Relaxed crystal structures

Cs2GeCl6 (Fm-3m), relaxed in HSE06:
{"group": "Fm-3m", "cell": {"a": 10.494}, "sites": [["Cs", "8c", 0.25, 0.25, 0.25], ["Ge", "4a", 0, 0, 0], ["Cl", "24e", 0.2198, 0, 0]]}

Fr2GeF6 (Fm-3m), relaxed in HSE06:
{"group": "Fm-3m", "cell": {"a": 9.316}, "sites": [["Fr", "8c", 0.25, 0.25, 0.25], ["Ge", "4a", 0, 0, 0], ["F", "24e", 0.1939, 0, 0]]}

Fr2SiF6 (Fm-3m), relaxed in HSE06:
{"group": "Fm-3m", "cell": {"a": 9.209}, "sites": [["Fr", "8c", 0.25, 0.25, 0.25], ["Si", "4a", 0, 0, 0], ["F", "24e", 0.1844, 0, 0]]}

Li2SnF6 (P-31m), relaxed in HSE06:
{"group": "P-31m", "cell": {"a": 4.967, "c": 4.579}, "sites": [["Li", "2d", "1/3", "2/3", 0.5], ["Sn", "1a", 0, 0, 0], ["F", "6k", 0.3232, 0, 0.2523]]}

Li2GeF6 (Fm-3m), relaxed in HSE06:
{"group": "Fm-3m", "cell": {"a": 7.552}, "sites": [["Li", "8c", 0.25, 0.25, 0.25], ["Ge", "4a", 0, 0, 0], ["F", "24e", 0.2366, 0, 0]]}

Cs2CF6 (Fm-3m), relaxed in HSE06:
{"group": "Fm-3m", "cell": {"a": 8.812}, "sites": [["Cs", "8c", 0.25, 0.25, 0.25], ["C", "4a", 0, 0, 0], ["F", "24e", 0.176, 0, 0]]}
